Relaxed structures from a DFT study of pyridine adsorbed on θ-TaN(0001), with a full layer of NH in the places of the next N

They can include metastable forms and reference structures, such as a clean host or a free molecule. Learned potentials proposed many of the starting structures, and made any amorphous part.

A slab (C5H17N49Ta48), relaxed in r2SCAN+rVV10 with the first 36 atoms held:
119
Lattice="10.1499 0 0 -5.0749 8.79 0 0 0 32" pbc="T T F"
Ta 0 0 5
Ta 5.075 0 5
Ta 2.537 1.465 5
Ta 7.612 1.465 5
Ta 0 2.93 5
Ta 5.075 2.93 5
Ta -2.537 4.395 5
Ta 2.537 4.395 5
Ta 0 5.86 5
Ta 5.075 5.86 5
Ta -2.537 7.325 5
Ta 2.537 7.325 5
N 3.383 0 6.44
N 8.458 0 6.44
N 0.846 1.465 6.44
N 5.921 1.465 6.44
N -1.692 2.93 6.44
N 3.383 2.93 6.44
N 0.846 4.395 6.44
N 5.921 4.395 6.44
N -1.692 5.86 6.44
N 3.383 5.86 6.44
N -4.229 7.325 6.44
N 0.846 7.325 6.44
Ta 0 0 7.88
Ta 5.075 0 7.88
Ta 2.537 1.465 7.88
Ta 7.612 1.465 7.88
Ta 0 2.93 7.88
Ta 5.075 2.93 7.88
Ta -2.537 4.395 7.88
Ta 2.537 4.395 7.88
Ta 0 5.86 7.88
Ta 5.075 5.86 7.88
Ta -2.537 7.325 7.88
Ta 2.537 7.325 7.88
N 3.382 -0.001 9.313
N 8.458 0 9.312
N 0.845 1.465 9.313
N 5.92 1.464 9.313
N -1.692 2.93 9.313
N 3.383 2.929 9.313
N 0.845 4.395 9.313
N 5.921 4.394 9.313
N -1.692 5.86 9.313
N 3.383 5.859 9.312
N -4.229 7.325 9.313
N 0.845 7.324 9.312
Ta 2.536 1.463 10.771
Ta 7.612 1.464 10.77
Ta -0.001 2.929 10.771
Ta 5.074 2.928 10.77
Ta 2.536 4.393 10.769
Ta 7.612 4.394 10.771
Ta -0.001 5.859 10.771
Ta 5.074 5.858 10.769
Ta -2.539 7.324 10.771
Ta 2.537 7.324 10.768
Ta -0.002 8.789 10.77
Ta 5.074 8.789 10.771
N 3.382 -0.001 12.176
N 8.457 -0.001 12.174
N 0.844 1.464 12.177
N 5.92 1.464 12.175
N -1.692 2.93 12.176
N 3.383 2.928 12.175
N 0.845 4.395 12.175
N 5.92 4.393 12.175
N -1.692 5.86 12.177
N 3.383 5.858 12.172
N 0.845 7.325 12.174
N 5.919 7.325 12.175
Ta 10.147 -0.001 13.642
Ta 2.534 1.463 13.64
Ta 7.612 1.465 13.637
Ta -0.002 2.929 13.64
Ta 5.075 2.926 13.64
Ta -2.538 4.394 13.64
Ta 2.536 4.391 13.633
Ta -0.002 5.86 13.642
Ta 5.075 5.857 13.634
Ta -2.54 7.324 13.64
Ta 2.537 7.322 13.63
Ta -0.003 8.788 13.637
N 3.384 0.002 14.873
N 0.845 1.467 14.876
N 5.923 1.463 14.873
N -1.692 2.931 14.873
N 3.384 2.931 14.872
N 0.849 4.397 14.872
N 5.92 4.396 14.872
N -1.692 5.862 14.876
N 3.383 5.861 14.855
N 0.851 7.33 14.869
N 5.918 7.324 14.873
N 3.378 8.789 14.869
H 3.4 0.007 15.885
H 5.937 1.449 15.884
H 0.844 1.47 15.887
H 3.383 2.95 15.883
H 8.455 2.926 15.885
H 0.867 4.408 15.883
H 5.915 4.41 15.884
H -1.683 5.87 15.887
H 3.384 5.871 15.863
H 5.911 7.32 15.884
H 0.903 7.37 15.88
H 3.326 8.77 15.88
C 1.984 5.937 18.114
H 0.899 5.981 18.083
N 2.62 7.111 18.08
C 3.954 7.08 18.108
H 4.455 8.044 18.071
H 2.062 3.79 18.192
H 4.566 3.758 18.242
C 2.634 4.71 18.177
C 4.022 4.695 18.204
C 4.698 5.908 18.17
H 5.781 5.948 18.18

A slab (C5H17N49Ta48), relaxed in r2SCAN+rVV10 with the first 36 atoms held:
119
Lattice="10.1499 0 0 -5.0749 8.79 0 0 0 32" pbc="T T F"
Ta 0 0 5
Ta 5.075 0 5
Ta 2.537 1.465 5
Ta 7.612 1.465 5
Ta 0 2.93 5
Ta 5.075 2.93 5
Ta -2.537 4.395 5
Ta 2.537 4.395 5
Ta 0 5.86 5
Ta 5.075 5.86 5
Ta -2.537 7.325 5
Ta 2.537 7.325 5
N 3.383 0 6.44
N 8.458 0 6.44
N 0.846 1.465 6.44
N 5.921 1.465 6.44
N -1.692 2.93 6.44
N 3.383 2.93 6.44
N 0.846 4.395 6.44
N 5.921 4.395 6.44
N -1.692 5.86 6.44
N 3.383 5.86 6.44
N -4.229 7.325 6.44
N 0.846 7.325 6.44
Ta 0 0 7.88
Ta 5.075 0 7.88
Ta 2.537 1.465 7.88
Ta 7.612 1.465 7.88
Ta 0 2.93 7.88
Ta 5.075 2.93 7.88
Ta -2.537 4.395 7.88
Ta 2.537 4.395 7.88
Ta 0 5.86 7.88
Ta 5.075 5.86 7.88
Ta -2.537 7.325 7.88
Ta 2.537 7.325 7.88
N 3.383 -0.001 9.313
N 8.458 0 9.313
N 0.846 1.464 9.313
N 5.92 1.465 9.313
N -1.692 2.929 9.313
N 3.383 2.929 9.313
N 0.846 4.394 9.313
N 5.92 4.394 9.313
N -1.692 5.859 9.313
N 3.383 5.859 9.313
N -4.229 7.324 9.313
N 0.845 7.325 9.312
Ta 2.537 1.463 10.771
Ta 7.612 1.464 10.771
Ta -0.001 2.928 10.77
Ta 5.074 2.929 10.771
Ta 2.537 4.393 10.77
Ta 7.611 4.393 10.77
Ta -0.001 5.859 10.769
Ta 5.074 5.858 10.77
Ta -2.538 7.323 10.77
Ta 2.537 7.324 10.769
Ta -0.001 8.789 10.77
Ta 5.074 8.788 10.77
N 8.458 -0.001 12.175
N 0.845 1.464 12.175
N 5.92 1.464 12.176
N -1.692 2.929 12.175
N 3.382 2.929 12.177
N 0.846 4.394 12.174
N 5.92 4.394 12.176
N -1.691 5.858 12.175
N 3.382 5.858 12.174
N -4.229 7.324 12.176
N 0.845 7.324 12.173
N -1.692 8.789 12.175
Ta 2.536 1.462 13.639
Ta 7.611 1.464 13.64
Ta 0 2.927 13.636
Ta 5.073 2.928 13.64
Ta 2.535 4.393 13.64
Ta 7.611 4.392 13.638
Ta 0.001 5.857 13.635
Ta 5.075 5.858 13.638
Ta -2.538 7.322 13.639
Ta 2.537 7.324 13.633
Ta -0.001 8.789 13.636
Ta 5.075 8.787 13.64
N 8.459 0.002 14.872
N 0.846 1.466 14.872
N 5.921 1.464 14.874
N -1.69 2.932 14.872
N 3.383 2.93 14.874
N 0.842 4.395 14.868
N 5.921 4.396 14.874
N -1.691 5.86 14.87
N 3.385 5.865 14.865
N -4.229 7.325 14.874
N 0.848 7.326 14.861
N -1.69 8.789 14.873
H 3.392 0.004 15.885
H 0.845 1.493 15.884
H 5.923 1.465 15.886
H -1.667 2.948 15.884
H 3.374 2.933 15.886
H 0.816 4.401 15.881
H 5.93 4.402 15.886
H -1.67 5.855 15.881
H 3.373 5.888 15.875
H -4.22 7.333 15.886
H 0.85 7.333 15.871
H 3.382 8.789 15.884
H 2.853 4.721 17.991
N 0.873 5.275 18.087
C 2.176 5.565 18.091
H -1.035 6.039 18.194
C 0.021 6.296 18.198
C 2.677 6.857 18.201
H 3.747 7.03 18.188
C 0.42 7.623 18.311
C 1.779 7.91 18.31
H 7.205 0.143 18.387
H -0.321 8.41 18.387

A slab (C5H17N49Ta48), relaxed in r2SCAN+rVV10 with the first 36 atoms held:
119
Lattice="10.1499 0 0 -5.0749 8.79 0 0 0 32" pbc="T T F"
Ta 0 0 5
Ta 5.075 0 5
Ta 2.537 1.465 5
Ta 7.612 1.465 5
Ta 0 2.93 5
Ta 5.075 2.93 5
Ta -2.537 4.395 5
Ta 2.537 4.395 5
Ta 0 5.86 5
Ta 5.075 5.86 5
Ta -2.537 7.325 5
Ta 2.537 7.325 5
N 3.383 0 6.44
N 8.458 0 6.44
N 0.846 1.465 6.44
N 5.921 1.465 6.44
N -1.692 2.93 6.44
N 3.383 2.93 6.44
N 0.846 4.395 6.44
N 5.921 4.395 6.44
N -1.692 5.86 6.44
N 3.383 5.86 6.44
N -4.229 7.325 6.44
N 0.846 7.325 6.44
Ta 0 0 7.88
Ta 5.075 0 7.88
Ta 2.537 1.465 7.88
Ta 7.612 1.465 7.88
Ta 0 2.93 7.88
Ta 5.075 2.93 7.88
Ta -2.537 4.395 7.88
Ta 2.537 4.395 7.88
Ta 0 5.86 7.88
Ta 5.075 5.86 7.88
Ta -2.537 7.325 7.88
Ta 2.537 7.325 7.88
N 3.383 -0.001 9.313
N 8.457 -0.001 9.313
N 0.845 1.464 9.313
N 5.92 1.465 9.313
N 3.383 2.929 9.313
N 8.457 2.929 9.313
N 0.846 4.394 9.312
N 5.92 4.395 9.313
N -1.692 5.859 9.313
N 3.383 5.86 9.313
N 0.846 7.325 9.313
N 5.92 7.324 9.313
Ta 2.536 1.463 10.77
Ta 7.611 1.464 10.771
Ta -0.001 2.928 10.769
Ta 5.074 2.929 10.771
Ta 2.537 4.393 10.769
Ta 7.611 4.393 10.771
Ta -0.001 5.858 10.768
Ta 5.074 5.859 10.771
Ta -2.539 7.323 10.77
Ta 2.536 7.324 10.771
Ta -0.001 8.789 10.77
Ta 5.073 8.788 10.771
N 0.845 1.463 12.175
N 5.92 1.464 12.176
N 3.383 2.928 12.175
N 8.457 2.93 12.175
N 0.845 4.393 12.172
N 5.92 4.395 12.177
N -1.693 5.859 12.174
N 3.381 5.859 12.176
N 0.844 7.324 12.174
N 5.919 7.324 12.176
N -1.692 8.788 12.175
N 3.381 8.789 12.176
Ta 2.537 1.461 13.64
Ta 7.61 1.464 13.639
Ta -0.002 2.925 13.633
Ta 5.074 2.929 13.64
Ta 2.538 4.391 13.634
Ta 7.611 4.395 13.642
Ta -0.001 5.856 13.63
Ta 5.072 5.859 13.64
Ta -2.541 7.322 13.637
Ta 2.534 7.324 13.641
Ta -0.001 8.789 13.637
Ta 5.071 8.787 13.64
N 8.457 0.002 14.875
N 0.846 1.466 14.871
N 5.92 1.466 14.873
N -1.689 2.93 14.869
N 3.382 2.931 14.873
N 0.845 4.394 14.856
N 5.92 4.397 14.876
N -1.687 5.865 14.869
N 3.38 5.859 14.874
N -4.229 7.326 14.873
N 0.841 7.323 14.87
N -1.69 8.787 14.872
H 8.457 0.002 15.887
H 0.846 1.484 15.883
H 5.917 1.461 15.885
H -1.669 2.939 15.88
H 3.376 2.942 15.885
H 0.85 4.403 15.865
H 5.926 4.406 15.888
H -1.63 5.909 15.879
H 3.374 5.856 15.886
H -4.211 7.331 15.885
H 0.795 7.308 15.881
H -1.678 8.773 15.884
H -1.862 4.394 17.987
H -0.672 2.219 18.145
C -0.779 4.366 18.066
N -0.16 5.549 18.063
C 1.172 5.539 18.147
H 1.659 6.51 18.137
C -0.114 3.148 18.155
C 1.272 3.154 18.24
C 1.93 4.377 18.237
H 1.829 2.226 18.299
H 3.011 4.434 18.292

A slab (C5H17N49Ta48), relaxed in r2SCAN+rVV10 with the first 36 atoms held:
119
Lattice="10.1499 0 0 -5.0749 8.79 0 0 0 32" pbc="T T F"
Ta 0 0 5
Ta 5.075 0 5
Ta 2.537 1.465 5
Ta 7.612 1.465 5
Ta 0 2.93 5
Ta 5.075 2.93 5
Ta -2.537 4.395 5
Ta 2.537 4.395 5
Ta 0 5.86 5
Ta 5.075 5.86 5
Ta -2.537 7.325 5
Ta 2.537 7.325 5
N 3.383 0 6.44
N 8.458 0 6.44
N 0.846 1.465 6.44
N 5.921 1.465 6.44
N -1.692 2.93 6.44
N 3.383 2.93 6.44
N 0.846 4.395 6.44
N 5.921 4.395 6.44
N -1.692 5.86 6.44
N 3.383 5.86 6.44
N -4.229 7.325 6.44
N 0.846 7.325 6.44
Ta 0 0 7.88
Ta 5.075 0 7.88
Ta 2.537 1.465 7.88
Ta 7.612 1.465 7.88
Ta 0 2.93 7.88
Ta 5.075 2.93 7.88
Ta -2.537 4.395 7.88
Ta 2.537 4.395 7.88
Ta 0 5.86 7.88
Ta 5.075 5.86 7.88
Ta -2.537 7.325 7.88
Ta 2.537 7.325 7.88
N 3.383 0 9.312
N 8.458 0 9.313
N 0.846 1.464 9.313
N 5.921 1.465 9.313
N -1.692 2.929 9.313
N 3.383 2.929 9.313
N 0.846 4.394 9.313
N 5.921 4.394 9.313
N -1.692 5.859 9.313
N 3.383 5.859 9.313
N 0.845 7.324 9.312
N 5.92 7.324 9.313
Ta 2.537 1.464 10.771
Ta 7.612 1.464 10.771
Ta -0.001 2.928 10.771
Ta 5.074 2.929 10.771
Ta 2.537 4.393 10.77
Ta 7.612 4.393 10.771
Ta -0.001 5.858 10.769
Ta 5.074 5.858 10.77
Ta -2.539 7.323 10.769
Ta 2.537 7.323 10.769
Ta -0.001 8.789 10.769
Ta 5.074 8.788 10.77
N 0.846 1.463 12.176
N 5.92 1.464 12.175
N -1.692 2.929 12.177
N 3.383 2.928 12.176
N 0.846 4.393 12.175
N 5.921 4.395 12.176
N -1.692 5.859 12.174
N 3.383 5.858 12.175
N 0.844 7.324 12.173
N 5.919 7.324 12.174
N -1.692 8.788 12.174
N 3.383 8.789 12.175
Ta 5.073 -0.001 13.635
Ta 2.537 1.463 13.641
Ta 7.612 1.463 13.64
Ta 0 2.925 13.639
Ta 5.075 2.929 13.64
Ta -2.537 4.393 13.641
Ta 2.538 4.391 13.638
Ta -0.002 5.855 13.634
Ta 5.073 5.858 13.639
Ta -2.54 7.322 13.632
Ta 2.536 7.323 13.634
Ta 5.073 8.787 13.64
N 0.847 1.463 14.875
N 5.921 1.464 14.873
N -1.69 2.93 14.875
N 3.385 2.93 14.875
N 0.847 4.395 14.869
N 5.922 4.397 14.875
N -1.691 5.865 14.869
N 3.382 5.862 14.871
N -4.227 7.326 14.871
N 0.845 7.324 14.858
N -1.691 8.786 14.869
N 3.382 8.789 14.873
H 0.853 1.463 15.887
H 5.918 1.456 15.885
H -1.69 2.94 15.887
H 3.388 2.931 15.887
H 0.846 4.417 15.88
H 5.931 4.412 15.886
H -1.688 5.929 15.88
H 3.38 5.877 15.882
H -4.196 7.329 15.883
H 0.849 7.333 15.867
H -1.691 8.744 15.881
H 3.379 8.785 15.884
H -0.378 5.011 18.012
H 4.526 0.326 18.15
H 2.104 5.016 18.126
C 0.167 5.949 18.079
C 1.556 5.951 18.144
N -0.576 7.058 18.082
C 2.215 7.171 18.217
C 0.071 8.223 18.154
C 1.456 8.334 18.223
H 6.998 0.52 18.27
H 3.297 7.216 18.259

A slab (C5H17N49Ta48), relaxed in rev-vdW-DF2 with the first 36 atoms held:
119
Lattice="10.1844 0 0 -5.0922 8.8199 0 0 0 32.1088" pbc="T T F"
Ta 0 0 5.017
Ta 5.092 0 5.017
Ta 2.546 1.47 5.017
Ta 7.638 1.47 5.017
Ta 0 2.94 5.017
Ta 5.092 2.94 5.017
Ta -2.546 4.41 5.017
Ta 2.546 4.41 5.017
Ta 0 5.88 5.017
Ta 5.092 5.88 5.017
Ta -2.546 7.35 5.017
Ta 2.546 7.35 5.017
N 3.394 0 6.462
N 8.487 0 6.462
N 0.849 1.47 6.462
N 5.941 1.47 6.462
N -1.698 2.94 6.462
N 3.395 2.94 6.462
N 0.849 4.41 6.462
N 5.941 4.41 6.462
N -1.698 5.88 6.462
N 3.394 5.88 6.462
N -4.243 7.35 6.462
N 0.849 7.35 6.462
Ta 0 0 7.907
Ta 5.092 0 7.907
Ta 2.546 1.47 7.907
Ta 7.638 1.47 7.907
Ta 0 2.94 7.907
Ta 5.092 2.94 7.907
Ta -2.546 4.41 7.907
Ta 2.546 4.41 7.907
Ta 0 5.88 7.907
Ta 5.092 5.88 7.907
Ta -2.546 7.35 7.907
Ta 2.546 7.35 7.907
N 3.394 0 9.345
N 8.487 0 9.345
N 0.848 1.47 9.345
N 5.941 1.47 9.345
N -1.698 2.94 9.345
N 3.395 2.939 9.345
N 0.848 4.41 9.345
N 5.941 4.41 9.345
N -1.698 5.88 9.345
N 3.395 5.88 9.344
N -4.244 7.35 9.345
N 0.848 7.35 9.344
Ta 5.091 -0.001 10.806
Ta 2.545 1.469 10.807
Ta 7.638 1.469 10.806
Ta -0.001 2.939 10.806
Ta 5.092 2.939 10.807
Ta -2.546 4.409 10.807
Ta 2.546 4.409 10.805
Ta -0.001 5.879 10.806
Ta 5.092 5.879 10.806
Ta -2.547 7.349 10.807
Ta 2.546 7.349 10.806
Ta 5.091 8.819 10.807
N 3.394 0 12.215
N 8.486 -0.001 12.216
N 0.848 1.47 12.216
N 5.941 1.47 12.215
N -1.698 2.94 12.216
N 3.395 2.939 12.215
N 0.848 4.41 12.215
N 5.941 4.41 12.216
N -1.696 5.881 12.216
N 3.395 5.88 12.214
N -4.244 7.35 12.216
N 0.849 7.35 12.215
Ta 2.544 1.469 13.684
Ta 7.637 1.469 13.682
Ta -0.001 2.938 13.681
Ta 5.092 2.939 13.684
Ta -2.546 4.409 13.683
Ta 2.546 4.408 13.679
Ta 0.001 5.881 13.683
Ta 5.093 5.878 13.683
Ta -2.547 7.35 13.683
Ta 2.545 7.348 13.681
Ta -0.001 8.819 13.679
Ta 5.09 8.818 13.685
N 3.396 0.001 14.923
N 8.486 0.002 14.924
N 0.848 1.471 14.925
N 5.942 1.47 14.922
N -1.697 2.942 14.924
N 3.396 2.938 14.923
N 0.85 4.409 14.915
N 5.942 4.411 14.925
N -1.699 5.882 14.923
N 3.397 5.877 14.915
N -4.243 7.351 14.925
N 0.848 7.355 14.917
H 3.419 0.005 15.944
H 8.47 0.008 15.945
H 0.851 1.476 15.947
H 5.942 1.452 15.944
H -1.698 2.94 15.946
H 3.397 2.948 15.944
H 0.854 4.414 15.934
H 5.947 4.412 15.947
H -1.691 5.889 15.944
H 3.382 5.871 15.935
H -4.237 7.355 15.947
H 0.857 7.393 15.939
C 0.224 5.89 18.23
H -0.816 6.229 18.17
C 2.442 6.456 18.221
N 1.16 6.846 18.153
H 3.191 7.252 18.152
H -0.292 3.799 18.412
C 1.853 4.141 18.429
C 0.516 4.532 18.366
H 3.898 4.869 18.4
C 2.837 5.125 18.359
H 2.124 3.087 18.526

A slab (C5H17N49Ta48), relaxed in vdW-DF2 with the first 36 atoms held:
119
Lattice="10.427 0 0 -5.2135 9.03 0 0 0 32.8736" pbc="T T F"
Ta 0 0 5.137
Ta 5.214 0 5.137
Ta 2.606 1.505 5.137
Ta 7.82 1.505 5.137
Ta 0 3.01 5.137
Ta 5.214 3.01 5.137
Ta -2.606 4.515 5.137
Ta 2.606 4.515 5.137
Ta 0 6.02 5.137
Ta 5.213 6.02 5.137
Ta -2.606 7.525 5.137
Ta 2.606 7.525 5.137
N 3.475 0 6.616
N 8.689 0 6.616
N 0.869 1.505 6.616
N 6.083 1.505 6.616
N -1.738 3.01 6.616
N 3.475 3.01 6.616
N 0.869 4.515 6.616
N 6.083 4.515 6.616
N -1.738 6.02 6.616
N 3.475 6.02 6.616
N -4.345 7.525 6.616
N 0.869 7.525 6.616
Ta 0 0 8.095
Ta 5.214 0 8.095
Ta 2.606 1.505 8.095
Ta 7.82 1.505 8.095
Ta 0 3.01 8.095
Ta 5.214 3.01 8.095
Ta -2.606 4.515 8.095
Ta 2.606 4.515 8.095
Ta 0 6.02 8.095
Ta 5.213 6.02 8.095
Ta -2.606 7.525 8.095
Ta 2.606 7.525 8.095
N 3.475 -0.001 9.566
N 8.689 0 9.566
N 0.868 1.505 9.566
N 6.082 1.504 9.566
N -1.738 3.01 9.566
N 3.475 3.009 9.566
N 0.868 4.515 9.566
N 6.082 4.514 9.566
N -1.738 6.02 9.566
N 3.475 6.02 9.566
N -4.345 7.525 9.566
N 0.868 7.525 9.566
Ta 5.212 -0.001 11.065
Ta 2.606 1.504 11.064
Ta 7.82 1.504 11.065
Ta -0.001 3.009 11.065
Ta 5.213 3.009 11.064
Ta -2.607 4.514 11.065
Ta 2.606 4.514 11.064
Ta -0.001 6.019 11.065
Ta 5.213 6.019 11.064
Ta -2.608 7.524 11.066
Ta 2.606 7.524 11.064
Ta 5.213 9.029 11.065
N 3.475 -0.001 12.507
N 8.688 -0.001 12.506
N 0.868 1.504 12.507
N 6.082 1.504 12.507
N -1.738 3.009 12.507
N 3.475 3.01 12.505
N 0.869 4.515 12.507
N 6.082 4.514 12.506
N -1.739 6.02 12.507
N 3.475 6.02 12.505
N 0.868 7.525 12.506
N 6.081 7.524 12.507
Ta 2.605 1.503 14.008
Ta 7.82 1.504 14.012
Ta -0.001 3.009 14.011
Ta 5.213 3.008 14.007
Ta -2.607 4.513 14.011
Ta 2.607 4.515 14.01
Ta -0.002 6.02 14.011
Ta 5.212 6.018 14.009
Ta -2.609 7.523 14.013
Ta 2.605 7.524 14.008
Ta -0.002 9.029 14.012
Ta 5.212 9.029 14.011
N 3.475 0.002 15.263
N 8.689 -0.001 15.261
N 0.87 1.506 15.262
N 6.082 1.505 15.262
N -1.738 3.011 15.263
N 3.476 3.009 15.25
N 0.867 4.516 15.26
N 6.083 4.513 15.256
N -1.738 6.021 15.263
N 3.474 6.024 15.255
N 0.87 7.526 15.261
N 6.081 7.526 15.262
H 3.475 0.005 16.281
H 0.871 1.504 16.279
H 6.083 1.511 16.279
H -1.734 3.012 16.281
H 3.474 3.005 16.264
H 0.873 4.523 16.276
H 6.075 4.513 16.272
H -1.735 6.024 16.28
H 3.479 6.048 16.272
H 0.887 7.529 16.278
H 6.068 7.527 16.28
H 3.476 9.014 16.278
C 2.582 4.502 18.641
H 1.606 4.972 18.566
N 3.643 5.33 18.582
H 5.708 5.454 18.616
C 4.866 4.77 18.668
H 1.8 2.498 18.807
C 2.691 3.114 18.778
C 5.078 3.394 18.806
C 3.967 2.547 18.86
H 6.086 3 18.859
H 4.092 1.476 18.955
